Relaxed structures: Cmcm YSi(001) on P-4m2 AlInP2(112) [zincblende (110)]

4 cells of YSi(001) on 2 of AlInP2(112), with [1-10] along [1-10]; the film is strained by +3.0% and −2.1% in the plane and +0.2% along its normal. The learned potential PET-MAD placed the film on the substrate, for up to three pairs of terminations. DFT then relaxed up to 6 Å on each side of the interface, with the rest of the substrate held and the rest of the film rigid, and the same atoms of each slab alone.

The interface (18 Al, 18 In, 36 P, 24 Si and 24 Y atoms), relaxed in r2SCAN+rVV10:
120
Lattice="5.6563 0 0 0 16.0433 0 0 0 43.2" pbc="T T F"
P 4.181 5.844 7.444
P 4.181 13.866 7.444
P 3.98 2.04 7.606
P 3.98 10.062 7.606
In 5.264 7.989 8.123
In 5.264 16.011 8.123
Al 5.234 3.911 8.169
Al 5.234 11.933 8.169
P 1.394 3.85 9.645
In 2.826 5.938 9.62
P 1.394 11.872 9.645
In 2.826 13.959 9.62
Al 2.815 1.945 9.667
Al 2.815 9.967 9.667
P 1.422 0.022 9.838
P 1.422 8.043 9.838
P 4.225 1.855 11.62
P 4.225 9.877 11.62
In 5.631 3.963 11.763
P 4.2 6.053 11.79
Al 5.641 7.956 11.754
In 5.631 11.985 11.763
P 4.2 14.075 11.79
Al 5.641 15.978 11.754
P 1.414 7.875 13.645
P 1.414 15.897 13.645
In 2.828 1.949 13.735
Al 2.828 5.96 13.735
In 2.828 9.971 13.735
Al 2.828 13.982 13.735
P 1.414 4.045 13.825
P 1.414 12.067 13.825
Al 0 3.966 15.74
P 4.242 5.881 15.65
In 0 7.977 15.74
Al 0 11.988 15.74
P 4.242 13.903 15.65
In 0 15.998 15.74
P 4.242 2.051 15.83
P 4.242 10.073 15.83
Al 2.828 1.972 17.745
P 1.414 3.887 17.655
In 2.828 5.983 17.745
Al 2.828 9.993 17.745
P 1.414 11.908 17.655
In 2.828 14.004 17.745
P 1.414 0.057 17.835
P 1.414 8.079 17.835
P 4.237 9.901 19.621
P 4.237 1.911 19.709
In 5.614 12.019 19.748
Al 0.006 0.025 19.757
In 0.086 3.942 19.819
P 4.299 6.04 19.82
Al 5.655 7.974 19.757
P 4.248 14.136 19.796
In 2.649 10.063 21.57
Al 2.703 14.09 21.593
Al 2.94 5.994 21.75
P 1.433 7.86 21.679
P 1.348 15.999 21.707
P 1.624 4.027 21.887
P 1.295 12.168 21.901
In 3.018 1.871 21.954
P 4.155 10.076 23.531
P 3.902 14.011 23.55
P 4.282 5.866 23.706
Al 5.244 12.127 23.662
Al 0.276 4.115 23.804
In 0.032 8.076 23.77
In 0.21 15.573 24.04
P 4.629 2.014 24.086
Y 2.5 14.062 25.948
Y 0.968 1.837 26.041
Si 3.705 0.754 26.105
Si 2.035 4.624 26.056
Y 3.868 9.93 26.148
Y 5.065 5.944 26.224
Si 0.966 8.675 26.247
Si 5.356 12.724 26.22
Y 3.655 2.979 28
Si 3.807 12.2 28.009
Y 5.174 15.07 27.964
Si 2.284 0.15 28.118
Si 0.792 4.087 28.085
Y 2.285 6.916 28.096
Si 5.145 8.147 28.106
Y 0.985 10.986 28.133
Si 3.736 0.702 30.011
Y 0.878 1.851 30.017
Si 2.333 4.687 30.005
Y 5.118 5.848 30.021
Si 0.98 8.722 30.043
Y 3.76 9.897 30.02
Si 5.22 12.755 30.023
Y 2.346 13.903 29.991
Si 2.271 0.107 31.934
Si 0.857 4.118 31.934
Si 5.099 8.129 31.934
Si 3.685 12.14 31.934
Y 3.691 2.95 31.953
Y 2.277 6.961 31.953
Y 0.863 10.972 31.953
Y 5.105 14.983 31.953
Si 3.725 0.685 33.875
Y 0.872 1.846 33.89
Si 2.311 4.696 33.875
Y 5.114 5.857 33.89
Si 0.896 8.707 33.875
Y 3.7 9.868 33.89
Si 5.139 12.718 33.875
Y 2.286 13.879 33.89
Si 2.398 0.173 35.808
Y 3.603 2.909 35.78
Si 0.984 4.184 35.808
Y 2.188 6.919 35.78
Si 5.226 8.195 35.808
Y 0.774 10.93 35.78
Si 3.812 12.206 35.808
Y 5.017 14.941 35.78

The strained slab of Cmcm YSi(001) alone (24 Si and 24 Y atoms), relaxed in r2SCAN+rVV10:
48
Lattice="5.6563 0 0 0 16.0433 0 0 0 23.04" pbc="T T F"
Si 3.644 0.652 6.652
Y 1.018 1.929 6.691
Si 2.23 4.663 6.653
Y 5.26 5.94 6.691
Si 0.816 8.674 6.652
Y 3.846 9.951 6.691
Si 5.059 12.685 6.653
Y 2.432 13.962 6.69
Si 2.339 0.153 8.606
Y 3.747 2.986 8.582
Si 0.924 4.164 8.606
Y 2.333 6.997 8.582
Si 5.167 8.175 8.606
Y 0.919 11.008 8.582
Si 3.753 12.186 8.606
Y 5.162 15.019 8.582
Y 0.934 1.885 10.533
Y 5.176 5.896 10.533
Y 3.762 9.907 10.533
Y 2.348 13.917 10.533
Si 3.804 0.732 10.561
Si 2.39 4.743 10.561
Si 0.976 8.754 10.561
Si 5.218 12.764 10.561
Si 2.304 0.139 12.465
Y 3.725 2.982 12.484
Si 0.89 4.149 12.465
Y 2.311 6.993 12.484
Si 5.133 8.16 12.465
Y 0.896 11.004 12.484
Si 3.719 12.171 12.465
Y 5.139 15.014 12.484
Si 3.758 0.717 14.406
Y 0.906 1.878 14.421
Si 2.344 4.728 14.406
Y 5.148 5.889 14.421
Si 0.93 8.739 14.406
Y 3.734 9.899 14.421
Si 5.172 12.749 14.406
Y 2.32 13.91 14.421
Si 2.432 0.205 16.338
Y 3.636 2.94 16.311
Si 1.018 4.215 16.338
Y 2.222 6.951 16.311
Si 5.26 8.226 16.338
Y 0.808 10.962 16.311
Si 3.846 12.237 16.338
Y 5.05 14.973 16.311
